Relaxed structures from a DFT study of La on Mo's site in free-standing monolayer 2H-MoS2

They can include metastable forms and reference structures, such as a clean host or a free molecule. Learned potentials proposed many of the starting structures, and made any amorphous part.

A slab (LaMo80S162, charge +2, net moment 1 μB), relaxed in r2SCAN+rVV10:
243
Lattice="28.5506 0 0 -14.2753 24.7256 0 0 0 19" pbc="T T F"
S -0.01 2.498 7.646
S -12.123 23.471 7.646
S 12.151 23.498 7.643
S 3.178 1.837 7.917
S 25.34 1.866 7.905
S 14.284 21.004 7.904
S 22.122 1.852 8.049
S -1.667 4.858 7.973
S 1.652 4.854 7.969
S -10.906 20.855 7.973
S 10.92 20.873 7.964
S -9.25 23.73 7.969
S 9.262 23.744 7.964
S 6.418 1.848 8.05
S 9.569 1.835 8.149
S 18.981 1.838 8.15
S 4.809 4.635 8.051
S 7.974 4.604 8.131
S 20.573 4.61 8.136
S 23.734 4.646 8.058
S -3.217 7.447 8.124
S 3.211 7.441 8.119
S 6.373 7.371 8.15
S -0.004 7.481 8.098
S 14.278 15.512 8.137
S -9.435 18.217 8.123
S 9.442 18.224 8.112
S 12.664 18.231 8.05
S 15.891 18.23 8.058
S -7.801 20.983 8.097
S 7.807 20.991 8.086
S -6.228 23.786 8.117
S 6.229 23.791 8.111
S 12.705 1.833 8.196
S 15.844 1.835 8.197
S 11.127 4.589 8.183
S 14.275 4.584 8.202
S 17.422 4.59 8.186
S 9.537 7.342 8.183
S 12.695 7.33 8.204
S 15.854 7.332 8.207
S 19.013 7.344 8.19
S 22.173 7.374 8.159
S -4.775 10.124 8.197
S -1.598 10.15 8.185
S 1.593 10.149 8.181
S 4.774 10.123 8.189
S 7.939 10.087 8.198
S 11.108 10.071 8.203
S 14.276 10.065 8.207
S 17.443 10.071 8.209
S 20.61 10.09 8.207
S -6.338 12.825 8.22
S -3.171 12.848 8.226
S 3.169 12.846 8.219
S 6.338 12.826 8.21
S 9.51 12.804 8.198
S 12.686 12.793 8.187
S 15.867 12.794 8.191
S 19.043 12.804 8.207
S -0.001 12.855 8.224
S -7.896 15.528 8.197
S 7.897 15.53 8.185
S 11.081 15.518 8.152
S 17.472 15.516 8.16
S -4.735 15.556 8.225
S -1.579 15.572 8.238
S 1.579 15.573 8.235
S 4.737 15.558 8.217
S -6.285 18.268 8.184
S -3.143 18.298 8.223
S 0 18.306 8.234
S 3.144 18.299 8.217
S 6.288 18.273 8.173
S -4.691 21.031 8.18
S -1.566 21.048 8.218
S 1.566 21.049 8.216
S 4.694 21.035 8.173
S -3.123 23.799 8.187
S 0 23.802 8.208
S 3.123 23.8 8.184
La 0.022 0.017 8.616
Mo -1.624 2.962 9.395
Mo 1.605 2.973 9.409
Mo -12.529 21.84 9.394
Mo 12.541 21.857 9.393
Mo -10.902 24.63 9.41
Mo 10.922 24.653 9.395
Mo 4.761 2.749 9.542
Mo 23.776 2.754 9.542
Mo 14.274 19.211 9.543
Mo 6.423 -0.001 9.61
Mo 22.128 0.002 9.605
Mo -3.217 5.574 9.618
Mo -0.003 5.606 9.572
Mo 3.211 5.565 9.612
Mo -11.057 19.153 9.618
Mo 11.065 19.161 9.606
Mo -9.425 21.921 9.571
Mo 9.433 21.929 9.56
Mo 9.555 0.004 9.713
Mo 18.995 0.004 9.711
Mo 7.948 2.752 9.665
Mo 11.112 2.755 9.736
Mo 17.437 2.755 9.738
Mo 20.599 2.756 9.668
Mo 6.357 5.508 9.666
Mo 9.528 5.501 9.725
Mo 19.018 5.502 9.73
Mo 22.187 5.511 9.674
Mo 7.942 8.246 9.738
Mo 20.606 8.249 9.747
Mo -1.6 8.298 9.699
Mo 1.597 8.297 9.695
Mo 4.781 8.274 9.715
Mo 23.766 8.277 9.724
Mo 11.104 13.723 9.74
Mo 14.274 13.719 9.731
Mo 17.447 13.721 9.747
Mo 9.501 16.448 9.712
Mo 19.051 16.444 9.724
Mo 12.686 16.461 9.67
Mo 15.866 16.459 9.675
Mo -7.891 19.192 9.698
Mo 7.896 19.198 9.686
Mo -6.293 21.961 9.694
Mo 6.298 21.964 9.686
Mo 12.701 0.004 9.76
Mo 15.85 0.004 9.759
Mo 14.273 2.754 9.759
Mo 12.693 5.498 9.757
Mo 15.856 5.5 9.759
Mo 11.108 8.243 9.758
Mo 14.273 8.241 9.767
Mo 17.441 8.243 9.763
Mo -3.181 11.013 9.767
Mo 0 11.016 9.76
Mo 3.181 11.01 9.76
Mo 6.354 10.998 9.761
Mo 9.522 10.984 9.761
Mo 12.691 10.982 9.76
Mo 15.859 10.983 9.763
Mo 19.026 10.984 9.769
Mo 22.197 10.998 9.772
Mo -4.758 13.737 9.788
Mo -1.585 13.746 9.793
Mo 1.587 13.746 9.79
Mo 4.758 13.737 9.779
Mo 7.929 13.725 9.76
Mo 20.623 13.724 9.771
Mo -6.329 16.465 9.766
Mo -3.165 16.481 9.793
Mo 0.001 16.485 9.799
Mo 3.168 16.481 9.786
Mo 6.333 16.469 9.755
Mo -4.736 19.218 9.759
Mo -1.577 19.228 9.789
Mo 1.581 19.229 9.786
Mo 4.739 19.22 9.751
Mo -3.151 21.976 9.758
Mo 0 21.978 9.777
Mo 3.154 21.976 9.754
S 0.001 1.937 10.783
S -12.602 23.762 10.782
S 12.623 23.773 10.77
S 3.085 1.783 10.958
S 25.454 1.796 10.954
S 14.28 21.143 10.955
S -1.595 4.624 11.097
S 1.589 4.634 11.101
S -11.072 21.034 11.095
S 11.078 21.042 11.084
S -9.47 23.785 11.1
S 9.485 23.797 11.085
S 6.302 1.841 11.158
S 22.241 1.838 11.159
S 4.746 4.537 11.158
S 23.8 4.541 11.163
S 7.915 4.57 11.24
S 20.63 4.57 11.247
S -3.185 7.338 11.243
S -0.001 7.346 11.218
S 3.183 7.334 11.235
S 14.273 15.581 11.248
S -9.514 18.299 11.243
S 9.519 18.306 11.23
S 12.712 18.341 11.16
S 15.834 18.34 11.164
S -7.916 21.053 11.217
S 7.924 21.059 11.206
S -6.334 23.816 11.233
S 6.338 23.817 11.228
S 9.5 1.841 11.264
S 12.683 1.842 11.311
S 15.865 1.842 11.311
S 19.049 1.839 11.264
S 11.094 4.582 11.299
S 14.274 4.583 11.319
S 17.451 4.58 11.302
S 6.345 7.307 11.265
S 9.515 7.317 11.299
S 12.686 7.324 11.32
S 15.859 7.325 11.323
S 19.032 7.317 11.306
S 22.201 7.309 11.275
S -4.767 10.074 11.316
S -1.589 10.078 11.304
S 1.591 10.077 11.301
S 4.769 10.072 11.307
S 7.936 10.063 11.313
S 11.106 10.07 11.32
S 14.273 10.072 11.323
S 17.44 10.069 11.326
S 20.611 10.065 11.322
S -6.352 12.817 11.339
S -3.175 12.822 11.345
S 0.003 12.821 11.343
S 3.178 12.82 11.338
S 6.353 12.818 11.328
S 9.527 12.818 11.313
S 12.692 12.823 11.303
S 15.853 12.824 11.307
S 19.022 12.817 11.322
S -7.935 15.561 11.316
S -4.759 15.566 11.344
S 4.765 15.567 11.335
S 7.937 15.563 11.304
S 11.117 15.577 11.266
S 17.431 15.573 11.275
S -6.343 18.311 11.303
S -3.171 18.318 11.342
S 3.177 18.319 11.335
S 6.349 18.315 11.292
S -4.754 21.066 11.3
S -1.584 21.069 11.336
S 1.589 21.07 11.334
S 4.76 21.067 11.292
S -3.169 23.82 11.305
S 0.001 23.819 11.327
S 3.171 23.818 11.303
S -1.585 15.569 11.357
S 1.591 15.57 11.353
S 0.003 18.319 11.353

A slab (LaMo35S72, charge +1, net moment 2 μB), relaxed in rev-vdW-DF2:
108
Lattice="19.0201 0 0 -9.5101 16.4719 0 0 0 19" pbc="T T F"
S -1.583 10.066 7.734
S 1.586 10.066 7.734
S 0.001 12.81 7.734
S 6.32 1.843 7.807
S 9.511 1.846 7.768
S 12.703 1.843 7.807
S 4.757 4.549 7.808
S 14.265 4.549 7.807
S -1.595 4.623 7.841
S 1.597 4.623 7.841
S 7.927 4.575 7.775
S 11.096 4.575 7.775
S -3.18 7.328 7.756
S 0.001 7.336 7.763
S 3.182 7.328 7.757
S 6.355 7.312 7.768
S 9.511 7.32 7.775
S 12.667 7.312 7.768
S -4.753 10.052 7.756
S 4.755 10.052 7.757
S 7.949 10.077 7.808
S 11.073 10.077 7.807
S -6.303 12.777 7.841
S -3.155 12.803 7.763
S 3.157 12.803 7.763
S 6.305 12.777 7.841
S -4.707 15.541 7.841
S 4.709 15.541 7.841
S -1.572 15.562 7.756
S 1.574 15.562 7.757
S 3.11 1.794 7.954
S 15.913 1.794 7.954
S 9.511 12.881 7.954
S 0.001 1.95 8.076
S -7.819 15.496 8.076
S 7.822 15.496 8.076
Mo 9.511 0.004 9.327
Mo 9.511 5.49 9.343
Mo 4.76 8.233 9.328
Mo 14.262 8.233 9.327
Mo -1.587 8.259 9.321
Mo 1.59 8.259 9.321
Mo -3.15 10.966 9.321
Mo 0.001 10.981 9.304
Mo 3.152 10.966 9.321
Mo -1.561 13.717 9.321
Mo 1.564 13.717 9.321
Mo 6.404 -0.001 9.365
Mo 12.619 -0.001 9.365
Mo 4.761 2.747 9.417
Mo 7.932 2.75 9.35
Mo 11.091 2.75 9.35
Mo 14.262 2.747 9.417
Mo -3.2 5.544 9.365
Mo 3.202 5.544 9.365
Mo 6.349 5.492 9.35
Mo 12.674 5.492 9.35
Mo 0.001 5.573 9.392
Mo 7.928 8.228 9.35
Mo 11.095 8.227 9.35
Mo -6.307 10.927 9.365
Mo 6.31 10.926 9.365
Mo 9.511 10.976 9.417
Mo -4.681 13.684 9.392
Mo 4.684 13.684 9.392
Mo -1.609 2.927 9.519
Mo 1.612 2.927 9.519
Mo -7.779 13.613 9.519
Mo 7.781 13.613 9.519
Mo -6.168 16.402 9.519
Mo 6.171 16.402 9.519
La 0.002 -0.001 10.162
S 6.382 1.835 10.945
S 9.511 1.829 10.911
S 12.64 1.835 10.945
S 4.782 4.607 10.945
S 7.936 4.581 10.916
S 11.086 4.581 10.916
S 14.241 4.607 10.945
S 6.34 7.321 10.911
S 9.511 7.309 10.916
S 12.682 7.321 10.911
S -3.18 7.377 10.91
S 0.001 7.412 10.919
S 3.182 7.377 10.911
S -4.71 10.028 10.91
S 4.713 10.028 10.911
S 7.911 10.027 10.945
S 11.112 10.027 10.945
S -1.569 10.074 10.889
S 1.571 10.074 10.889
S -3.09 12.765 10.919
S 0.001 12.793 10.889
S 3.092 12.765 10.919
S -1.529 15.537 10.91
S 1.532 15.537 10.911
S 3.191 1.841 11.033
S 15.832 1.841 11.032
S -1.64 4.792 10.998
S 1.642 4.792 10.998
S -6.179 12.653 10.998
S 6.181 12.654 10.999
S 9.511 12.788 11.033
S -4.538 15.496 10.998
S 4.54 15.496 10.999
S 0.001 2.422 11.266
S -7.41 15.259 11.266
S 7.413 15.26 11.266

A slab (LaMo80S162, charge +1, net moment 2 μB), relaxed in r2SCAN+rVV10:
243
Lattice="28.5506 0 0 -14.2753 24.7256 0 0 0 19" pbc="T T F"
S 12.686 1.841 7.706
S 15.866 1.841 7.706
S 11.097 4.582 7.719
S 14.276 4.584 7.701
S 17.454 4.582 7.719
S 9.517 7.319 7.719
S 12.689 7.326 7.7
S 15.862 7.326 7.7
S 19.035 7.319 7.719
S -4.767 10.074 7.712
S -1.589 10.078 7.721
S 1.59 10.078 7.721
S 4.768 10.074 7.712
S 7.938 10.065 7.706
S 11.108 10.07 7.701
S 14.276 10.073 7.7
S 17.443 10.07 7.701
S 20.614 10.065 7.706
S -6.351 12.817 7.691
S -3.176 12.82 7.683
S 0 12.821 7.682
S 3.177 12.82 7.683
S 6.352 12.817 7.691
S 9.528 12.819 7.706
S 12.695 12.824 7.719
S 15.856 12.824 7.719
S 19.024 12.819 7.706
S -7.934 15.559 7.712
S -4.76 15.565 7.683
S -1.587 15.567 7.668
S 1.588 15.567 7.668
S 4.761 15.565 7.683
S 7.935 15.559 7.712
S -6.341 18.31 7.721
S -3.172 18.315 7.682
S 0 18.316 7.668
S 3.173 18.315 7.682
S 6.342 18.31 7.721
S -4.752 21.063 7.721
S -1.584 21.066 7.683
S 1.585 21.066 7.683
S 4.753 21.063 7.721
S -3.166 23.817 7.712
S 0 23.817 7.691
S 3.167 23.817 7.712
S 9.505 1.84 7.751
S 19.047 1.84 7.751
S 7.919 4.572 7.772
S 20.632 4.572 7.772
S -3.183 7.339 7.781
S 0 7.348 7.8
S 3.184 7.339 7.781
S 6.346 7.31 7.751
S 22.205 7.31 7.751
S 11.118 15.574 7.751
S 14.276 15.581 7.772
S 17.434 15.574 7.751
S -9.51 18.298 7.781
S 9.511 18.298 7.781
S -7.911 21.051 7.8
S 7.912 21.051 7.8
S -6.327 23.813 7.781
S 6.328 23.813 7.781
S 6.312 1.839 7.851
S 22.239 1.839 7.852
S 4.749 4.546 7.851
S 23.802 4.546 7.852
S -1.595 4.633 7.912
S 1.596 4.633 7.912
S 12.712 18.34 7.852
S 15.839 18.34 7.851
S -11.06 21.027 7.912
S 11.061 21.027 7.912
S -9.465 23.791 7.912
S 9.466 23.791 7.912
S 3.105 1.792 8.042
S 25.446 1.792 8.042
S 14.276 21.14 8.042
S 0 1.958 8.178
S -12.579 23.746 8.178
S 12.58 23.746 8.178
Mo -4.757 13.737 9.241
Mo -1.586 13.745 9.233
Mo 1.587 13.745 9.233
Mo 4.758 13.737 9.241
Mo -3.164 16.479 9.233
Mo 0 16.483 9.223
Mo 3.165 16.479 9.233
Mo -1.578 19.226 9.233
Mo 1.579 19.226 9.233
Mo 0 21.977 9.241
Mo 9.559 0.002 9.302
Mo 12.702 0.003 9.257
Mo 15.85 0.003 9.257
Mo 18.993 0.002 9.302
Mo 7.952 2.754 9.346
Mo 11.115 2.754 9.279
Mo 14.276 2.754 9.259
Mo 17.437 2.754 9.28
Mo 20.6 2.754 9.346
Mo 6.362 5.508 9.346
Mo 9.53 5.501 9.291
Mo 12.694 5.499 9.262
Mo 15.858 5.499 9.262
Mo 19.022 5.501 9.291
Mo 22.19 5.508 9.346
Mo 7.943 8.248 9.279
Mo 11.11 8.243 9.262
Mo 14.276 8.242 9.255
Mo 17.442 8.243 9.262
Mo 20.608 8.248 9.28
Mo -4.781 8.277 9.302
Mo -1.597 8.296 9.324
Mo 1.598 8.296 9.324
Mo 4.782 8.277 9.302
Mo -3.18 11.011 9.261
Mo 0 11.016 9.264
Mo 3.181 11.011 9.261
Mo 6.354 10.998 9.257
Mo 9.523 10.986 9.258
Mo 12.691 10.983 9.262
Mo 15.86 10.983 9.262
Mo 19.028 10.986 9.259
Mo 22.198 10.998 9.257
Mo 7.928 13.724 9.257
Mo 11.104 13.723 9.279
Mo 14.276 13.722 9.291
Mo 17.447 13.723 9.279
Mo 20.624 13.724 9.257
Mo -9.497 16.446 9.302
Mo 9.498 16.446 9.302
Mo -6.329 16.466 9.261
Mo 6.33 16.466 9.261
Mo 12.686 16.462 9.346
Mo 15.866 16.462 9.346
Mo -7.889 19.194 9.324
Mo -4.735 19.217 9.264
Mo 4.735 19.217 9.264
Mo 7.89 19.194 9.324
Mo -6.291 21.961 9.324
Mo -3.149 21.974 9.261
Mo 3.15 21.974 9.261
Mo 6.292 21.961 9.324
Mo -3.213 5.571 9.401
Mo 0 5.604 9.439
Mo 3.214 5.571 9.4
Mo -11.056 19.157 9.4
Mo 11.057 19.157 9.4
Mo -9.421 21.923 9.439
Mo 9.422 21.923 9.439
Mo -7.843 24.722 9.4
Mo 7.844 24.722 9.401
Mo 4.773 2.755 9.464
Mo 23.779 2.755 9.464
Mo 14.276 19.214 9.464
Mo -1.613 2.952 9.593
Mo 1.614 2.952 9.593
Mo -12.525 21.852 9.593
Mo 12.526 21.852 9.593
Mo -10.911 24.647 9.593
Mo 10.912 24.647 9.593
La 0 0 10.266
S 12.707 1.832 10.82
S 15.845 1.832 10.82
S 11.127 4.588 10.833
S 14.276 4.583 10.817
S 17.425 4.588 10.833
S 9.537 7.342 10.833
S 12.696 7.33 10.816
S 15.855 7.33 10.816
S 19.015 7.342 10.833
S -4.773 10.122 10.83
S -1.594 10.146 10.84
S 1.595 10.146 10.84
S 4.774 10.122 10.83
S 7.94 10.087 10.82
S 11.107 10.071 10.817
S 14.276 10.065 10.816
S 17.444 10.071 10.817
S 20.611 10.087 10.82
S -6.337 12.825 10.809
S -3.17 12.846 10.801
S 3.17 12.846 10.801
S 6.338 12.825 10.809
S 9.51 12.805 10.82
S 12.686 12.796 10.833
S 15.866 12.796 10.833
S 19.042 12.805 10.82
S 0 12.854 10.8
S -7.896 15.53 10.83
S 7.896 15.53 10.83
S -4.735 15.557 10.801
S -1.578 15.572 10.786
S 1.579 15.572 10.786
S 4.736 15.557 10.801
S -6.285 18.272 10.84
S -3.143 18.298 10.8
S 0 18.306 10.786
S 3.143 18.298 10.8
S 6.286 18.271 10.84
S -4.691 21.033 10.84
S -1.565 21.048 10.801
S 1.566 21.048 10.802
S 4.692 21.033 10.84
S -3.122 23.798 10.83
S 0 23.801 10.809
S 3.123 23.798 10.83
S 9.569 1.835 10.864
S 18.982 1.835 10.864
S 7.975 4.604 10.882
S 20.577 4.604 10.883
S -3.211 7.44 10.899
S 3.212 7.44 10.899
S 6.374 7.369 10.864
S 22.177 7.369 10.864
S 0 7.473 10.921
S 11.081 15.521 10.864
S 14.276 15.517 10.882
S 17.471 15.521 10.864
S -9.437 18.224 10.899
S 9.438 18.224 10.899
S -7.803 20.989 10.921
S 7.804 20.989 10.921
S -6.226 23.787 10.899
S 6.227 23.787 10.899
S 6.424 1.847 10.958
S 22.128 1.847 10.958
S 4.812 4.639 10.958
S 23.74 4.639 10.958
S -1.655 4.837 11.034
S 1.656 4.837 11.034
S 12.664 18.239 10.958
S 15.888 18.239 10.958
S -10.913 20.873 11.034
S 10.914 20.873 11.034
S -9.258 23.74 11.034
S 9.259 23.74 11.034
S 3.208 1.852 11.084
S 25.344 1.852 11.085
S 14.276 21.022 11.084
S 0.001 2.447 11.332
S -12.155 23.502 11.332
S 12.156 23.502 11.332

A slab (LaMo35S72, net moment 1 μB), relaxed in rev-vdW-DF2:
108
Lattice="19.0201 0 0 -9.5101 16.4719 0 0 0 19" pbc="T T F"
S 6.323 1.837 7.835
S 9.51 1.839 7.806
S 12.697 1.837 7.835
S 4.756 4.553 7.831
S 7.925 4.57 7.806
S 11.095 4.57 7.806
S 14.264 4.553 7.831
S -1.601 4.655 7.846
S 1.601 4.655 7.846
S -3.18 7.341 7.782
S 3.18 7.341 7.782
S 6.351 7.311 7.796
S 9.51 7.314 7.801
S 12.67 7.311 7.796
S 0 7.356 7.786
S -4.747 10.053 7.783
S -1.583 10.076 7.767
S 1.583 10.076 7.767
S 4.747 10.053 7.783
S 7.939 10.068 7.827
S 11.081 10.068 7.827
S -3.152 12.804 7.793
S 0 12.814 7.773
S 3.152 12.804 7.793
S -1.571 15.56 7.796
S 1.571 15.56 7.796
S -6.303 12.768 7.863
S 6.303 12.768 7.863
S 9.51 12.852 7.949
S -4.693 15.536 7.858
S 4.694 15.536 7.858
S 3.112 1.804 7.954
S 15.909 1.804 7.954
S 0 2.034 7.998
S -7.784 15.473 8.016
S 7.784 15.473 8.016
Mo -1.589 8.268 9.35
Mo 1.589 8.268 9.35
Mo 0 10.985 9.34
Mo 9.51 0 9.368
Mo 4.757 2.744 9.432
Mo 7.928 2.748 9.382
Mo 11.092 2.748 9.382
Mo 14.263 2.744 9.432
Mo 6.345 5.491 9.376
Mo 9.51 5.487 9.371
Mo 12.675 5.491 9.376
Mo -3.199 5.556 9.385
Mo 0 5.587 9.404
Mo 3.199 5.556 9.385
Mo -4.756 8.237 9.355
Mo 4.756 8.237 9.355
Mo 7.927 8.223 9.373
Mo 11.093 8.223 9.373
Mo -6.304 10.922 9.387
Mo 6.303 10.922 9.387
Mo -3.152 10.97 9.353
Mo 3.152 10.97 9.353
Mo 9.51 10.964 9.429
Mo -4.685 13.684 9.412
Mo -1.564 13.717 9.359
Mo 1.564 13.717 9.359
Mo 4.685 13.684 9.412
Mo -3.112 16.468 9.397
Mo 3.112 16.468 9.397
Mo -1.612 2.946 9.507
Mo 1.612 2.946 9.507
Mo -7.81 13.617 9.517
Mo 7.81 13.617 9.517
Mo -6.188 16.396 9.507
Mo 6.188 16.396 9.507
La 0 0.045 9.971
S 9.51 1.829 10.944
S 7.931 4.58 10.944
S 11.089 4.58 10.944
S 6.339 7.32 10.935
S 9.51 7.308 10.941
S 12.682 7.32 10.935
S -3.18 7.38 10.937
S 0 7.414 10.943
S 3.18 7.38 10.937
S -4.714 10.032 10.94
S 4.714 10.032 10.94
S -1.572 10.078 10.922
S 1.572 10.078 10.922
S 0 12.796 10.927
S -1.539 15.538 10.948
S 1.539 15.538 10.948
S 3.169 1.842 11.023
S 6.37 1.834 10.972
S 12.65 1.834 10.972
S 15.851 1.842 11.023
S 4.773 4.603 10.963
S 14.247 4.603 10.963
S -1.636 4.791 11.008
S 1.636 4.791 11.008
S 7.908 10.025 10.962
S 11.112 10.025 10.962
S -6.204 12.666 11.004
S 6.204 12.667 11.004
S -3.102 12.77 10.951
S 3.102 12.77 10.95
S 9.51 12.76 11.034
S -4.574 15.499 11.014
S 4.574 15.499 11.014
S 0 2.4 11.233
S -7.492 15.286 11.228
S 7.492 15.286 11.228

A slab (LaMo80S162, net moment 1 μB), relaxed in r2SCAN+rVV10:
243
Lattice="28.5506 0 0 -14.2753 24.7256 0 0 0 19" pbc="T T F"
S 11.107 10.068 7.75
S 14.275 10.069 7.75
S 17.444 10.068 7.75
S -6.348 12.82 7.738
S -3.175 12.83 7.732
S 0 12.833 7.73
S 3.175 12.83 7.732
S 6.348 12.82 7.738
S -4.756 15.567 7.735
S -1.585 15.573 7.724
S 1.585 15.573 7.724
S 4.756 15.567 7.735
S -3.167 18.316 7.737
S 0 18.319 7.728
S 3.167 18.316 7.737
S -1.582 21.065 7.742
S 1.582 21.065 7.742
S 9.509 1.836 7.795
S 12.687 1.837 7.762
S 15.864 1.837 7.762
S 19.042 1.836 7.795
S 7.923 4.572 7.806
S 11.099 4.578 7.769
S 14.275 4.58 7.757
S 17.452 4.578 7.769
S 20.627 4.572 7.806
S 6.348 7.317 7.785
S 9.518 7.319 7.765
S 12.689 7.322 7.753
S 15.861 7.322 7.753
S 19.033 7.319 7.765
S 22.202 7.317 7.785
S -3.187 7.361 7.8
S 0 7.375 7.812
S 3.187 7.361 7.8
S -4.768 10.086 7.752
S -1.59 10.097 7.756
S 1.59 10.097 7.757
S 4.768 10.086 7.752
S 7.937 10.068 7.752
S 20.614 10.068 7.752
S 9.523 12.816 7.751
S 12.693 12.818 7.76
S 15.858 12.818 7.76
S 19.028 12.816 7.751
S -7.926 15.557 7.754
S 7.926 15.557 7.755
S 11.11 15.566 7.784
S 14.275 15.571 7.798
S 17.441 15.566 7.784
S -9.498 18.29 7.804
S -6.332 18.307 7.764
S 6.332 18.307 7.764
S 9.498 18.29 7.804
S -7.901 21.044 7.823
S 7.901 21.044 7.823
S -4.745 21.06 7.769
S 4.745 21.06 7.769
S -6.319 23.807 7.814
S -3.163 23.814 7.765
S 0 23.815 7.75
S 3.163 23.814 7.765
S 6.319 23.807 7.814
S 6.322 1.834 7.867
S 22.229 1.834 7.867
S 4.753 4.558 7.862
S 23.797 4.558 7.862
S -1.602 4.667 7.895
S 1.602 4.667 7.895
S 12.701 18.324 7.859
S 15.85 18.324 7.859
S -11.053 21.012 7.911
S 11.053 21.012 7.911
S -9.448 23.783 7.908
S 9.448 23.783 7.908
S 3.113 1.803 8.013
S 25.438 1.803 8.013
S 14.275 21.11 8.01
S 0 2.034 8.066
S -12.544 23.722 8.082
S 12.544 23.722 8.082
Mo 9.555 -0.002 9.347
Mo 12.7 0.001 9.315
Mo 15.851 0.001 9.315
Mo 18.996 -0.002 9.347
Mo 11.112 2.752 9.33
Mo 14.275 2.751 9.315
Mo 17.439 2.752 9.33
Mo 9.526 5.499 9.335
Mo 12.692 5.497 9.315
Mo 15.858 5.497 9.315
Mo 19.025 5.499 9.335
Mo 7.94 8.248 9.322
Mo 11.108 8.241 9.311
Mo 14.275 8.239 9.307
Mo 17.443 8.241 9.311
Mo 20.61 8.248 9.322
Mo -4.779 8.282 9.334
Mo -1.597 8.306 9.347
Mo 1.597 8.306 9.347
Mo 4.779 8.282 9.334
Mo -6.352 11.001 9.303
Mo -3.18 11.018 9.303
Mo 0 11.024 9.305
Mo 3.18 11.018 9.303
Mo 6.352 11.001 9.303
Mo 9.521 10.985 9.305
Mo 12.69 10.981 9.308
Mo 15.86 10.981 9.308
Mo 19.03 10.985 9.305
Mo -7.926 13.725 9.303
Mo -4.756 13.74 9.291
Mo -1.586 13.75 9.285
Mo 1.586 13.75 9.285
Mo 4.756 13.74 9.291
Mo 7.926 13.725 9.303
Mo 11.102 13.721 9.319
Mo 14.275 13.72 9.328
Mo 17.449 13.721 9.319
Mo -9.495 16.447 9.336
Mo 9.495 16.447 9.336
Mo -6.328 16.466 9.307
Mo -3.164 16.481 9.288
Mo 0 16.486 9.282
Mo 3.164 16.482 9.288
Mo 6.328 16.466 9.307
Mo -4.734 19.217 9.313
Mo -1.578 19.227 9.292
Mo 1.578 19.227 9.292
Mo 4.734 19.217 9.313
Mo -3.15 21.973 9.315
Mo 0 21.976 9.301
Mo 3.15 21.973 9.315
Mo 7.945 2.753 9.377
Mo 20.605 2.753 9.377
Mo 6.358 5.508 9.372
Mo 22.192 5.508 9.371
Mo -3.21 5.583 9.406
Mo 0 5.618 9.431
Mo 3.21 5.583 9.406
Mo 12.685 16.458 9.367
Mo 15.865 16.458 9.367
Mo -11.051 19.152 9.41
Mo -7.889 19.193 9.355
Mo 7.889 19.193 9.355
Mo 11.051 19.152 9.41
Mo -9.425 21.921 9.442
Mo 9.425 21.921 9.442
Mo -6.295 21.958 9.36
Mo 6.295 21.958 9.36
Mo -7.849 24.718 9.418
Mo 7.849 24.718 9.418
Mo 4.768 2.754 9.461
Mo 23.783 2.754 9.461
Mo 14.275 19.205 9.457
Mo -1.614 2.964 9.552
Mo 1.614 2.964 9.552
Mo -12.553 21.855 9.562
Mo 12.553 21.855 9.562
Mo -10.933 24.643 9.555
Mo 10.933 24.643 9.555
La 0 0.036 10.04
S 0 12.854 10.849
S -1.579 15.573 10.843
S 1.579 15.573 10.843
S 0 18.308 10.846
S 9.554 1.834 10.906
S 12.702 1.832 10.875
S 15.849 1.832 10.875
S 18.996 1.834 10.906
S 7.961 4.599 10.916
S 11.119 4.586 10.882
S 14.275 4.582 10.871
S 17.432 4.586 10.882
S 20.59 4.599 10.916
S 9.53 7.339 10.878
S 12.694 7.329 10.867
S 15.857 7.329 10.867
S 19.021 7.339 10.878
S -3.205 7.436 10.921
S 3.205 7.436 10.921
S 6.365 7.363 10.897
S 22.185 7.363 10.897
S 0 7.467 10.935
S -4.771 10.12 10.871
S -1.593 10.144 10.876
S 1.593 10.144 10.876
S 4.771 10.12 10.871
S 7.937 10.086 10.865
S 11.105 10.071 10.864
S 14.275 10.067 10.864
S 17.445 10.071 10.864
S 20.614 10.086 10.865
S -6.338 12.825 10.856
S -3.17 12.846 10.851
S 3.17 12.846 10.851
S 6.338 12.825 10.856
S 9.51 12.807 10.865
S 12.686 12.8 10.874
S 15.865 12.8 10.874
S 19.041 12.807 10.865
S -7.9 15.534 10.873
S 7.9 15.534 10.873
S 11.084 15.527 10.895
S 14.275 15.524 10.909
S 17.467 15.527 10.895
S -4.738 15.559 10.853
S 4.738 15.559 10.853
S -9.445 18.232 10.926
S 9.445 18.232 10.926
S -6.293 18.276 10.883
S -3.147 18.3 10.856
S 3.147 18.3 10.856
S 6.293 18.276 10.883
S -7.823 20.995 10.946
S -4.702 21.035 10.887
S -1.569 21.049 10.86
S 1.569 21.049 10.86
S 4.702 21.035 10.887
S 7.823 20.995 10.946
S -6.246 23.786 10.933
S -3.131 23.799 10.883
S 0 23.802 10.867
S 3.131 23.799 10.883
S 6.246 23.786 10.933
S 3.184 1.849 11.05
S 6.4 1.842 10.973
S 22.15 1.842 10.973
S 25.367 1.849 11.05
S 4.795 4.63 10.966
S 23.756 4.63 10.966
S -1.644 4.825 11.023
S 1.644 4.825 11.023
S 12.664 18.246 10.964
S 15.886 18.246 10.964
S -10.941 20.893 11.024
S 10.941 20.893 11.024
S -9.304 23.743 11.031
S 9.304 23.743 11.031
S 14.275 21.003 11.06
S 0 2.416 11.275
S -12.236 23.527 11.276
S 12.236 23.527 11.276
